Relaxed structures from a DFT study of these cases:
- the reaction O-H* + Ru(EtCp)2 → O-Ru(EtCp)* + EtCpH (Ru(EtCp)2 = bis(ethylcyclopentadienyl)ruthenium) at a full inhibitor layer of (dimethylamino)trimethylsilane (bound by SiMe3(NMe2) + H* → SiC3H9* + C2H7N; 2.5 per nm²), less one molecule per cell, on amorphous HfO2 with 6.7 OH per nm²
- bis(ethylcyclopentadienyl)ruthenium adsorbed on a full inhibitor layer of (dimethylamino)trimethylsilane (bound by SiMe3(NMe2) + H* → SiC3H9* + C2H7N; 2.5 per nm²), less one molecule per cell, on amorphous HfO2 with 6.7 OH per nm²
- the reaction O-[C3H9Si]* + Ru(EtCp)2 → O-Ru(EtCp)* + [C3H9Si]EtCp (Ru(EtCp)2 = bis(ethylcyclopentadienyl)ruthenium) at a full inhibitor layer of (dimethylamino)trimethylsilane (bound by SiMe3(NMe2) + H* → SiC3H9* + C2H7N; 2.5 per nm²), less one molecule per cell, on amorphous HfO2 with 6.7 OH per nm²
- the reaction O-H* + Ru(EtCp)2 → O-Ru(EtCp)* + EtCpH (Ru(EtCp)2 = bis(ethylcyclopentadienyl)ruthenium) at a full inhibitor layer of (dimethylamino)trimethylsilane (bound by SiMe3(NMe2) + H* → SiC3H9* + C2H7N; 2.5 per nm²) on amorphous HfO2 with 6.7 OH per nm²
- bis(ethylcyclopentadienyl)ruthenium adsorbed on a full inhibitor layer of (dimethylamino)trimethylsilane (bound by SiMe3(NMe2) + H* → SiC3H9* + C2H7N; 2.5 per nm²) on amorphous HfO2 with 6.7 OH per nm²
- the reaction O-[C3H9Si]* + Ru(EtCp)2 → O-Ru(EtCp)* + [C3H9Si]EtCp (Ru(EtCp)2 = bis(ethylcyclopentadienyl)ruthenium) at a full inhibitor layer of (dimethylamino)trimethylsilane (bound by SiMe3(NMe2) + H* → SiC3H9* + C2H7N; 2.5 per nm²) on amorphous HfO2 with 6.7 OH per nm²

They can include metastable forms and reference structures, such as a clean host or a free molecule. Learned potentials proposed many of the starting structures, and made any amorphous part.

A slab (C23H56Hf28O63RuSi3), relaxed in r2SCAN+rVV10 with the first 49 atoms held:
174
Lattice="11.0452 0 0 -0.3012 10.8186 0 0 0 32.5" pbc="T T F"
H 3.936 6.808 6
O 4.147 7.473 6.655
H 0.503 1.544 7.021
H 2.618 3.776 7.005
O 1.034 0.885 7.479
O 1.971 3.436 7.627
H 6.892 8.544 7.691
O 1.544 9.102 7.869
O 9.528 8.735 8.066
Hf 3.057 7.979 8.209
H 4.377 10.627 8.22
O 2.018 6.307 8.3
O 4.565 9.685 8.312
O 6.901 8.257 8.61
Hf -0.088 9.996 8.559
O 10.165 4.413 8.75
Hf 2.333 1.742 8.914
O 4.261 1.958 8.916
Hf 1.026 4.792 8.981
H 6.879 6.044 8.958
O 9.872 0.572 9.287
O 6.962 5.309 9.578
O 7.571 2.533 9.751
Hf 8.725 8.243 9.782
O 1.72 0.124 9.932
Hf 5.617 9.168 10.042
O 1.548 3.061 10.13
Hf 8.717 4.309 10.109
O 3.958 7.954 10.117
Hf 5.618 2.347 10.356
O 9.403 6.454 10.389
O 10.53 9.066 10.431
O 5.564 0.263 10.567
Hf 8.797 1.012 10.78
O 7.66 9.826 10.836
O 0.983 5.385 10.872
O 5.046 4.194 10.951
O 6.887 7.56 10.973
O 9.74 2.813 11.216
Hf 6.206 5.764 11.69
O 1.466 8.172 11.661
Hf 0.733 10.249 11.7
Hf -0.152 6.857 11.828
Hf 0.517 3.438 11.92
O 7.726 4.499 11.956
O 4.279 2.079 12.061
O 6.846 1.814 12.203
Hf 3.387 7.977 12.179
O 5.192 9.052 12.168
O 9.965 0.182 12.263
O 4.174 6.125 12.345
O 0.997 1.494 12.351
Hf 5.175 0.304 12.642
O 10.287 5.047 12.598
O 2.786 10.193 12.569
Hf 4.037 3.954 12.808
O 9.403 8.103 12.798
Hf 7.379 8.694 12.753
O 2.067 4.015 13.153
O 6.741 6.892 13.469
O 6.708 10.463 13.493
Hf 7.486 3.149 13.581
O 5.808 4.318 13.587
O 0.441 9.913 13.733
O 0.382 6.883 13.927
Hf 10.779 1.07 13.994
O -0.065 3.162 14.202
O 2.988 8.107 14.25
O 8.849 1.744 14.312
O 4.496 0.022 14.555
Hf 10.236 5.159 14.584
O 3.86 2.801 14.818
O 8.294 4.696 14.833
Hf 10.136 8.611 14.752
Hf 2.25 10.079 14.758
O 6.478 1.889 14.932
H 5.752 4.883 14.927
O 7.932 8.763 14.862
O 1.547 1.242 15.081
Hf 1.866 3.344 15.105
O 3.214 5.247 15.145
Hf 7.888 0.155 15.166
Hf 7.447 6.666 15.375
Hf 1.891 6.826 15.394
O 9.609 10.535 15.392
O 9.483 6.843 15.627
O 0.759 5.034 15.82
Hf 4.834 1.465 15.921
O 5.852 5.321 15.851
O 0.979 8.649 15.879
O 3.08 10.815 16.685
O 6.641 0.233 16.839
Hf 4.179 4.88 16.906
O 6.787 7.475 17.049
O 2.58 3.431 17.151
O 2.889 6.585 17.243
H 0.106 1.446 17.333
H 10.51 3.107 17.325
H 2.758 0.122 17.407
O 5.133 2.978 17.423
H 6.137 7.011 17.594
H 6.051 3.081 17.698
H 8.371 8.829 17.833
C 0.015 2.368 17.916
H 9.136 10.429 18.037
H 7.677 4.054 18.115
H 2.875 7.079 18.068
C 8.365 9.749 18.418
Si 6.701 10.582 18.402
Si 1.672 3.018 18.487
H 8.233 5.666 18.501
H 5.077 8.693 18.543
H 0.258 8.949 18.547
O 5.027 5.667 18.555
H 10.447 2.144 18.795
C 7.754 4.78 18.929
H 3.565 1.493 19.021
H 0.911 5.31 19.004
H 4.365 10.245 19.003
H 7.971 1.953 19.074
C 5.26 9.623 19.082
H 8.657 9.502 19.444
H 2.025 0.744 19.511
C 7.188 1.294 19.458
C 2.581 1.687 19.453
H 6.265 1.867 19.536
C 1.454 4.529 19.54
C 0.477 8.44 19.475
H 8.435 4.362 19.676
Si 6.132 5.326 19.717
H 9.671 7.234 19.839
H 2.415 4.947 19.858
H 2.548 9.143 19.966
H 7.041 7.603 20.107
H 5.418 9.395 20.138
C 10.662 7.526 20.156
C 1.694 8.531 20.221
H 4.901 3.251 20.34
H 0.89 4.288 20.446
H 7.476 1.012 20.476
H 2.757 2.013 20.481
H 10.08 0.827 20.563
C 6.559 6.838 20.72
C 5.391 4.062 20.88
H 5.677 7.278 21.191
C 0.305 7.056 21.316
C 1.595 7.675 21.367
C 10.349 0.301 21.466
H 6.135 3.623 21.549
H 4.63 4.546 21.502
H 7.255 6.56 21.517
Ru 0.03 9.197 21.485
H 4.039 8.975 21.817
H 8.251 9.834 21.843
H 1.346 1.09 21.945
H -0.066 6.336 22.031
H 3.296 6.576 21.981
C 9.236 10.159 22.146
C 0.525 0.437 22.194
C 2.666 7.388 22.371
C 3.544 8.586 22.708
H 8.891 7.138 23.035
H 2.944 9.394 23.128
H 2.199 6.998 23.281
C 9.952 9.691 23.296
C 0.162 10.378 23.317
H 4.32 8.314 23.427
H 7.555 8.199 23.471
C 8.46 7.721 23.851
H 0.923 10.255 24.073
C 9.465 8.748 24.35
H 8.165 7.038 24.649
H 10.329 8.242 24.79
H 9.012 9.335 25.16

A slab (C23H56Hf28O63RuSi3), relaxed in r2SCAN+rVV10 with the first 49 atoms held:
174
Lattice="11.0452 0 0 -0.3012 10.8186 0 0 0 32.5" pbc="T T F"
H 3.936 6.808 6
O 4.147 7.473 6.655
H 0.503 1.544 7.021
H 2.618 3.776 7.005
O 1.034 0.885 7.479
O 1.971 3.436 7.627
H 6.892 8.544 7.691
O 1.544 9.102 7.869
O 9.528 8.735 8.066
Hf 3.057 7.979 8.209
H 4.377 10.627 8.22
O 2.018 6.307 8.3
O 4.565 9.685 8.312
O 6.901 8.257 8.61
Hf -0.088 9.996 8.559
O 10.165 4.413 8.75
Hf 2.333 1.742 8.914
O 4.261 1.958 8.916
Hf 1.026 4.792 8.981
H 6.879 6.044 8.958
O 9.872 0.572 9.287
O 6.962 5.309 9.578
O 7.571 2.533 9.751
Hf 8.725 8.243 9.782
O 1.72 0.124 9.932
Hf 5.617 9.168 10.042
O 1.548 3.061 10.13
Hf 8.717 4.309 10.109
O 3.958 7.954 10.117
Hf 5.618 2.347 10.356
O 9.403 6.454 10.389
O 10.53 9.066 10.431
O 5.564 0.263 10.567
Hf 8.797 1.012 10.78
O 7.66 9.826 10.836
O 0.983 5.385 10.872
O 5.046 4.194 10.951
O 6.887 7.56 10.973
O 9.74 2.813 11.216
Hf 6.206 5.764 11.69
O 1.466 8.172 11.661
Hf 0.733 10.249 11.7
Hf -0.152 6.857 11.828
Hf 0.517 3.438 11.92
O 7.726 4.499 11.956
O 4.279 2.079 12.061
O 6.846 1.814 12.203
Hf 3.387 7.977 12.179
O 5.192 9.052 12.168
O 9.96 0.182 12.265
O 0.993 1.492 12.346
O 4.175 6.126 12.344
Hf 5.176 0.305 12.646
O 10.285 5.047 12.597
O 2.786 10.195 12.572
Hf 4.04 3.956 12.808
O 9.403 8.103 12.798
Hf 7.379 8.695 12.753
O 2.069 4.02 13.146
O 6.742 6.892 13.471
O 6.709 10.464 13.494
Hf 7.485 3.149 13.582
O 5.809 4.32 13.589
O 0.44 9.911 13.732
O 0.38 6.881 13.927
Hf 10.775 1.067 13.991
O -0.065 3.159 14.193
O 2.988 8.105 14.249
O 8.848 1.743 14.319
O 4.501 0.013 14.564
Hf 10.232 5.159 14.583
O 3.862 2.796 14.801
O 8.291 4.696 14.837
Hf 10.137 8.611 14.752
Hf 2.249 10.08 14.759
O 6.475 1.886 14.931
H 5.75 4.886 14.933
O 7.932 8.764 14.863
O 1.553 1.239 15.062
Hf 1.867 3.342 15.09
O 3.217 5.246 15.141
Hf 7.886 0.152 15.17
Hf 7.443 6.672 15.379
Hf 1.891 6.824 15.389
O 9.609 10.533 15.395
O 9.481 6.843 15.629
O 0.757 5.025 15.814
Hf 4.829 1.473 15.919
O 5.849 5.326 15.856
O 0.981 8.649 15.876
O 3.365 0.024 16.695
O 6.658 0.239 16.856
Hf 4.174 4.888 16.91
O 6.767 7.493 17.042
H 10.539 2.755 17.117
O 2.584 3.418 17.127
O 2.871 6.577 17.241
H 0.265 1.17 17.311
H 2.713 0.211 17.378
O 5.143 2.991 17.416
H 6.115 7.039 17.592
H 6.066 3.101 17.671
C 0.075 2.127 17.803
H 8.29 8.784 17.955
H 2.827 7.064 18.071
H 9.139 10.35 18.065
H 7.672 4.196 18.179
Si 1.623 2.981 18.416
Si 6.713 10.64 18.435
C 8.339 9.733 18.49
O 5.005 5.68 18.564
H 10.474 1.935 18.667
H 0.595 5.194 18.668
H 8.245 5.769 18.692
H 10.796 8.533 18.691
H 5.043 8.807 18.662
H 8.05 2.016 18.946
C 7.732 4.867 19.042
H 2.317 9.285 19.013
H 3.642 1.742 19.125
H 4.366 10.392 19.057
C 5.248 9.755 19.162
C 1.146 4.519 19.327
C 7.289 1.388 19.417
C 2.621 1.827 19.501
H 6.386 1.984 19.547
C 0.409 8.209 19.482
H 8.624 9.53 19.527
H 2.195 0.823 19.591
H 2.019 5.061 19.701
C 1.769 8.607 19.651
H 8.37 4.385 19.787
Si 6.075 5.385 19.77
H 0.51 4.286 20.186
H 6.927 7.683 20.181
H 5.394 9.568 20.228
H 7.656 1.14 20.418
H 4.931 3.255 20.398
H 2.69 2.234 20.513
C 0.09 7.297 20.533
H 10.185 6.801 20.667
H 0.007 1.079 20.751
C 6.445 6.909 20.782
C 2.287 7.936 20.804
C 5.318 4.126 20.928
H 5.548 7.335 21.237
H 3.291 8.04 21.187
C 1.248 7.118 21.358
Ru 0.623 9.201 21.431
H 4.474 4.589 21.451
C 0.181 0.432 21.596
H 7.129 6.64 21.592
H 6.026 3.776 21.684
H 8.958 10.213 21.834
H 1.561 5.169 22.131
H 2.314 0.851 22.156
C 9.973 10.356 22.173
C 1.397 0.316 22.338
C 1.365 6.178 22.517
H 9.183 7.336 22.748
H 0.397 6.121 23.024
H 3.443 6.526 23.045
H 8.004 8.528 23.282
C 10.591 9.679 23.275
C 0.887 10.169 23.366
C 2.457 6.546 23.513
C 8.825 7.892 23.616
H 2.297 7.55 23.908
H 1.615 9.862 24.102
C 9.955 8.712 24.223
H 2.475 5.843 24.347
H 8.421 7.183 24.34
H 10.732 8.047 24.614
H 9.574 9.271 25.087

A slab (C23H56Hf28O63RuSi3), relaxed in r2SCAN+rVV10 with the first 49 atoms held:
174
Lattice="11.0452 0 0 -0.3012 10.8186 0 0 0 32.5" pbc="T T F"
H 3.936 6.808 6
O 4.147 7.473 6.655
H 0.503 1.544 7.021
H 2.618 3.776 7.005
O 1.034 0.885 7.479
O 1.971 3.436 7.627
H 6.892 8.544 7.691
O 1.544 9.102 7.869
O 9.528 8.735 8.066
Hf 3.057 7.979 8.209
H 4.377 10.627 8.22
O 2.018 6.307 8.3
O 4.565 9.685 8.312
O 6.901 8.257 8.61
Hf -0.088 9.996 8.559
O 10.165 4.413 8.75
Hf 2.333 1.742 8.914
O 4.261 1.958 8.916
Hf 1.026 4.792 8.981
H 6.879 6.044 8.958
O 9.872 0.572 9.287
O 6.962 5.309 9.578
O 7.571 2.533 9.751
Hf 8.725 8.243 9.782
O 1.72 0.124 9.932
Hf 5.617 9.168 10.042
O 1.548 3.061 10.13
Hf 8.717 4.309 10.109
O 3.958 7.954 10.117
Hf 5.618 2.347 10.356
O 9.403 6.454 10.389
O 10.53 9.066 10.431
O 5.564 0.263 10.567
Hf 8.797 1.012 10.78
O 7.66 9.826 10.836
O 0.983 5.385 10.872
O 5.046 4.194 10.951
O 6.887 7.56 10.973
O 9.74 2.813 11.216
Hf 6.206 5.764 11.69
O 1.466 8.172 11.661
Hf 0.733 10.249 11.7
Hf -0.152 6.857 11.828
Hf 0.517 3.438 11.92
O 7.726 4.499 11.956
O 4.279 2.079 12.061
O 6.846 1.814 12.203
Hf 3.387 7.977 12.179
O 5.192 9.052 12.168
O 9.964 0.183 12.263
O 4.173 6.125 12.345
O 0.997 1.494 12.352
Hf 5.175 0.306 12.642
O 10.287 5.047 12.598
O 2.785 10.192 12.568
Hf 4.036 3.954 12.809
O 9.403 8.103 12.798
Hf 7.379 8.694 12.753
O 2.066 4.021 13.154
O 6.74 6.892 13.469
O 6.709 10.464 13.493
Hf 7.484 3.15 13.582
O 5.807 4.321 13.587
O 0.44 9.913 13.734
O 0.383 6.882 13.928
Hf 10.776 1.07 13.995
O -0.066 3.161 14.202
O 8.846 1.744 14.315
O 2.988 8.105 14.251
O 4.494 0.021 14.552
Hf 10.237 5.158 14.584
O 3.858 2.799 14.807
O 8.294 4.696 14.833
Hf 10.135 8.611 14.751
Hf 2.249 10.076 14.757
O 6.474 1.892 14.931
H 5.748 4.882 14.93
O 7.931 8.762 14.862
O 1.542 1.241 15.086
Hf 1.866 3.341 15.104
Hf 7.883 0.156 15.167
O 3.217 5.245 15.155
Hf 7.447 6.664 15.373
Hf 1.892 6.824 15.397
O 9.606 10.535 15.39
O 9.482 6.843 15.628
O 0.761 5.033 15.82
Hf 4.828 1.465 15.918
O 5.85 5.319 15.855
O 0.979 8.647 15.878
O 3.079 10.811 16.68
O 6.613 0.234 16.83
Hf 4.182 4.88 16.916
O 6.788 7.476 17.048
O 2.584 3.413 17.147
H 0.025 1.567 17.316
O 2.892 6.583 17.251
H 2.756 0.125 17.4
O 5.126 2.976 17.427
H 10.501 3.253 17.421
H 6.137 7.012 17.592
H 6.043 3.072 17.707
H 8.379 8.885 17.744
C -0.012 2.458 17.951
H 7.671 4.007 18.041
H 9.106 10.491 18.02
H 2.865 7.078 18.075
H 8.255 5.617 18.388
H 0.281 8.99 18.436
C 8.354 9.777 18.371
Si 6.673 10.573 18.39
Si 1.691 3.002 18.493
H 5.062 8.67 18.512
O 5.051 5.665 18.562
H 10.437 2.206 18.834
C 7.78 4.742 18.844
H 4.345 10.209 19.003
H 3.574 1.484 19.097
H 7.909 1.952 19.084
H 1.079 5.317 19.092
C 5.244 9.591 19.066
H 2.018 0.646 19.335
C 0.446 8.428 19.344
C 2.538 1.607 19.422
H 8.659 9.486 19.379
C 7.139 1.276 19.462
H 6.205 1.832 19.548
H 8.484 4.328 19.572
C 1.604 4.497 19.585
H 9.603 7.247 19.551
Si 6.197 5.323 19.685
H 2.604 4.853 19.856
C 10.582 7.496 19.929
H 7.091 7.616 19.986
H 2.505 9.051 19.964
C 1.629 8.446 20.146
H 5.409 9.345 20.117
H 4.917 3.301 20.395
H 7.434 0.989 20.476
H 2.573 1.84 20.489
H 1.077 4.27 20.515
H 10.144 0.84 20.571
C 6.704 6.84 20.65
C 5.482 4.088 20.898
C 0.158 6.947 21.092
H 5.876 7.258 21.228
C 1.459 7.529 21.235
C 10.325 0.23 21.442
H 7.503 6.577 21.352
Ru -0.075 9.081 21.377
H 6.252 3.611 21.509
H 4.794 4.603 21.575
H 8.152 9.818 21.606
H 10.78 6.193 21.739
H 3.098 6.343 21.847
H 3.936 8.711 21.81
C 9.131 10.076 21.985
H 1.313 0.882 22.125
C 0.451 0.248 22.26
C 2.486 7.158 22.256
C 3.396 8.308 22.669
H 1.98 6.746 23.134
H 2.812 9.122 23.102
C 9.74 9.486 23.139
C -0.027 10.109 23.304
H 8.411 7.87 23.439
H 4.135 7.979 23.401
C 9.096 8.479 24.037
H 10.725 7.059 24.073
H 0.679 9.899 24.092
C 10.079 7.583 24.779
H 8.471 9.01 24.766
H 9.553 6.843 25.384
H 10.718 8.162 25.448

A slab (C9H38Hf28O63Si3), relaxed in r2SCAN+rVV10 with the first 49 atoms held:
141
Lattice="11.0452 0 0 -0.3012 10.8186 0 0 0 30" pbc="T T F"
H 3.936 6.808 6
O 4.147 7.473 6.655
H 0.503 1.544 7.021
H 2.618 3.776 7.005
O 1.034 0.885 7.479
O 1.971 3.436 7.627
H 6.892 8.544 7.691
O 1.544 9.102 7.87
O 9.528 8.735 8.066
Hf 3.057 7.979 8.209
H 4.377 10.627 8.22
O 2.018 6.307 8.3
O 4.565 9.685 8.312
O 6.901 8.257 8.61
Hf -0.088 9.996 8.559
O 10.165 4.413 8.75
Hf 2.333 1.742 8.914
O 4.261 1.958 8.916
Hf 1.026 4.792 8.981
H 6.879 6.044 8.958
O 9.872 0.572 9.287
O 6.962 5.309 9.578
O 7.571 2.533 9.751
Hf 8.725 8.243 9.782
O 1.72 0.124 9.932
Hf 5.617 9.168 10.042
O 1.548 3.061 10.13
Hf 8.717 4.309 10.109
O 3.958 7.954 10.117
Hf 5.618 2.347 10.356
O 9.403 6.454 10.389
O 10.53 9.066 10.431
O 5.564 0.263 10.567
Hf 8.797 1.012 10.78
O 7.66 9.826 10.836
O 0.983 5.385 10.872
O 5.046 4.194 10.951
O 6.887 7.56 10.973
O 9.74 2.813 11.216
Hf 6.206 5.764 11.69
O 1.466 8.172 11.661
Hf 0.733 10.249 11.7
Hf -0.152 6.857 11.828
Hf 0.517 3.438 11.92
O 7.726 4.499 11.956
O 4.279 2.079 12.061
O 6.846 1.814 12.203
Hf 3.387 7.977 12.179
O 5.192 9.052 12.168
O 9.961 0.182 12.264
O 0.993 1.492 12.35
O 4.172 6.122 12.346
Hf 5.175 0.304 12.643
O 10.288 5.045 12.597
O 2.785 10.195 12.568
Hf 4.037 3.957 12.81
O 9.404 8.103 12.799
Hf 7.379 8.695 12.753
O 2.068 4.003 13.154
O 6.738 6.892 13.469
O 6.707 10.463 13.493
Hf 7.49 3.145 13.582
O 5.808 4.311 13.587
O 0.44 9.914 13.733
O 0.383 6.883 13.921
Hf 10.778 1.069 13.994
O -0.067 3.161 14.206
O 2.995 8.108 14.244
O 8.85 1.739 14.311
O 4.497 0.022 14.555
Hf 10.236 5.16 14.582
O 8.294 4.695 14.829
Hf 10.137 8.611 14.752
Hf 2.249 10.083 14.759
O 6.484 1.886 14.939
O 3.863 2.801 14.852
H 5.763 4.863 14.928
O 7.934 8.763 14.86
O 1.545 1.241 15.082
Hf 1.862 3.344 15.11
O 3.215 5.235 15.132
Hf 7.89 0.149 15.169
Hf 7.443 6.663 15.374
Hf 1.899 6.828 15.381
O 9.611 10.533 15.398
O 9.48 6.842 15.625
O 0.761 5.043 15.816
Hf 4.844 1.455 15.932
O 5.86 5.3 15.854
O 0.988 8.645 15.87
O 3.376 0.002 16.683
O 6.653 0.216 16.848
Hf 4.18 4.862 16.895
O 6.752 7.485 17.028
O 2.54 3.453 17.168
O 2.921 6.594 17.215
H -0.016 1.64 17.264
H 2.739 0.153 17.387
O 5.107 2.959 17.449
H 10.371 3.29 17.409
H 6.117 7.009 17.581
H 6.011 3.049 17.774
C 10.95 2.515 17.918
H 8.326 8.773 17.937
H 3.033 7.131 18.002
H 7.639 4.158 18.12
H 9.131 10.355 18.103
Si 6.689 10.585 18.425
Si 1.581 3.116 18.488
O 5.006 5.675 18.545
C 8.334 9.711 18.491
H 8.233 5.722 18.628
H 5.084 8.699 18.608
H 10.377 2.205 18.799
H 0.918 5.446 18.924
H 4.321 10.258 18.938
H 7.954 1.985 18.976
C 7.719 4.824 18.984
C 5.223 9.662 19.102
H 1.987 0.761 19.232
H 3.469 1.729 19.333
C 7.216 1.323 19.435
C 2.388 1.748 19.486
C 1.411 4.664 19.507
H 8.585 9.489 19.533
H 6.292 1.883 19.578
H 8.369 4.337 19.716
Si 6.081 5.351 19.743
H 2.385 5.044 19.829
H 6.927 7.643 20.162
H 5.324 9.495 20.176
H 4.858 3.256 20.338
H 7.591 1.066 20.431
H 0.815 4.477 20.404
H 2.211 1.887 20.555
C 6.451 6.867 20.764
C 5.323 4.077 20.885
H 5.547 7.285 21.212
H 4.542 4.552 21.485
H 6.055 3.651 21.575
H 7.135 6.606 21.576

A slab (C9H38Hf28O63Si3), relaxed in r2SCAN+rVV10 with the first 49 atoms held:
141
Lattice="11.0452 0 0 -0.3012 10.8186 0 0 0 30" pbc="T T F"
H 3.936 6.808 6
O 4.147 7.473 6.655
H 0.503 1.544 7.021
H 2.618 3.776 7.005
O 1.034 0.885 7.479
O 1.971 3.436 7.627
H 6.892 8.544 7.691
O 1.544 9.102 7.87
O 9.528 8.735 8.066
Hf 3.057 7.979 8.209
H 4.377 10.627 8.22
O 2.018 6.307 8.3
O 4.565 9.685 8.312
O 6.901 8.257 8.61
Hf -0.088 9.996 8.559
O 10.165 4.413 8.75
Hf 2.333 1.742 8.914
O 4.261 1.958 8.916
Hf 1.026 4.792 8.981
H 6.879 6.044 8.958
O 9.872 0.572 9.287
O 6.962 5.309 9.578
O 7.571 2.533 9.751
Hf 8.725 8.243 9.782
O 1.72 0.124 9.932
Hf 5.617 9.168 10.042
O 1.548 3.061 10.13
Hf 8.717 4.309 10.109
O 3.958 7.954 10.117
Hf 5.618 2.347 10.356
O 9.403 6.454 10.389
O 10.53 9.066 10.431
O 5.564 0.263 10.567
Hf 8.797 1.012 10.78
O 7.66 9.826 10.836
O 0.983 5.385 10.872
O 5.046 4.194 10.951
O 6.887 7.56 10.973
O 9.74 2.813 11.216
Hf 6.206 5.764 11.69
O 1.466 8.172 11.661
Hf 0.733 10.249 11.7
Hf -0.152 6.857 11.828
Hf 0.517 3.438 11.92
O 7.726 4.499 11.956
O 4.279 2.079 12.061
O 6.846 1.814 12.203
Hf 3.387 7.977 12.179
O 5.192 9.052 12.168
O 9.965 0.182 12.262
O 4.171 6.122 12.345
O 0.995 1.492 12.351
Hf 5.174 0.303 12.641
O 10.286 5.046 12.593
O 2.784 10.194 12.566
Hf 4.036 3.958 12.807
O 9.402 8.103 12.805
Hf 7.376 8.687 12.759
O 2.068 4.004 13.151
O 6.737 6.887 13.47
O 6.709 10.46 13.499
Hf 7.488 3.146 13.581
O 5.807 4.311 13.586
O 0.438 9.913 13.734
O 0.393 6.881 13.918
Hf 10.777 1.069 13.993
O -0.066 3.162 14.203
O 2.998 8.109 14.247
O 8.85 1.741 14.31
O 4.493 0.02 14.551
Hf 10.243 5.159 14.577
O 8.299 4.696 14.832
Hf 10.138 8.612 14.755
Hf 2.245 10.085 14.759
O 6.488 1.889 14.943
O 3.863 2.809 14.858
H 5.743 4.889 14.914
O 7.922 8.752 14.877
O 1.542 1.239 15.082
Hf 1.861 3.346 15.109
O 3.206 5.231 15.132
Hf 7.884 0.156 15.172
Hf 7.463 6.65 15.382
Hf 1.902 6.828 15.384
O 9.602 10.531 15.397
O 9.497 6.84 15.618
O 0.761 5.048 15.816
O 5.843 5.32 15.843
Hf 4.842 1.451 15.928
O 0.988 8.646 15.871
O 3.377 0.008 16.681
O 6.611 0.207 16.835
Hf 4.181 4.848 16.893
O 6.898 7.368 17.124
H 10.942 1.723 17.209
O 2.516 3.459 17.167
O 2.952 6.596 17.216
H 2.754 0.155 17.398
H 10.327 3.388 17.377
O 5.075 2.936 17.455
H 6.218 6.934 17.655
H 4.783 8.74 17.732
C 10.881 2.59 17.875
H 5.946 3.011 17.859
H 8.405 8.872 17.913
H 3.081 7.143 17.995
H 7.597 3.74 18.252
H 8.936 10.527 18.31
Si 6.479 10.392 18.376
Si 1.527 3.13 18.466
H 8.205 5.352 18.547
C 8.216 9.737 18.547
O 5.029 5.595 18.567
H 10.294 2.281 18.746
C 5.049 9.229 18.669
H 0.954 5.475 18.938
C 7.678 4.516 19.019
H 4.181 9.794 19.019
H 1.807 0.751 19.167
H 3.342 1.632 19.29
C 2.263 1.707 19.442
H 5.28 8.462 19.407
H 7.421 1.715 19.505
C 1.4 4.662 19.514
C 6.639 0.96 19.622
H 5.671 1.459 19.582
H 8.402 9.439 19.583
H 8.327 4.122 19.806
Si 6.082 5.191 19.757
H 2.382 4.993 19.863
H 7.151 7.398 20.141
H 4.691 3.219 20.378
H 0.777 4.482 20.393
H 2.093 1.835 20.514
H 6.74 0.543 20.629
C 6.617 6.673 20.759
C 5.231 3.997 20.919
H 5.777 7.177 21.242
H 4.502 4.54 21.526
H 7.3 6.346 21.549
H 5.931 3.507 21.599
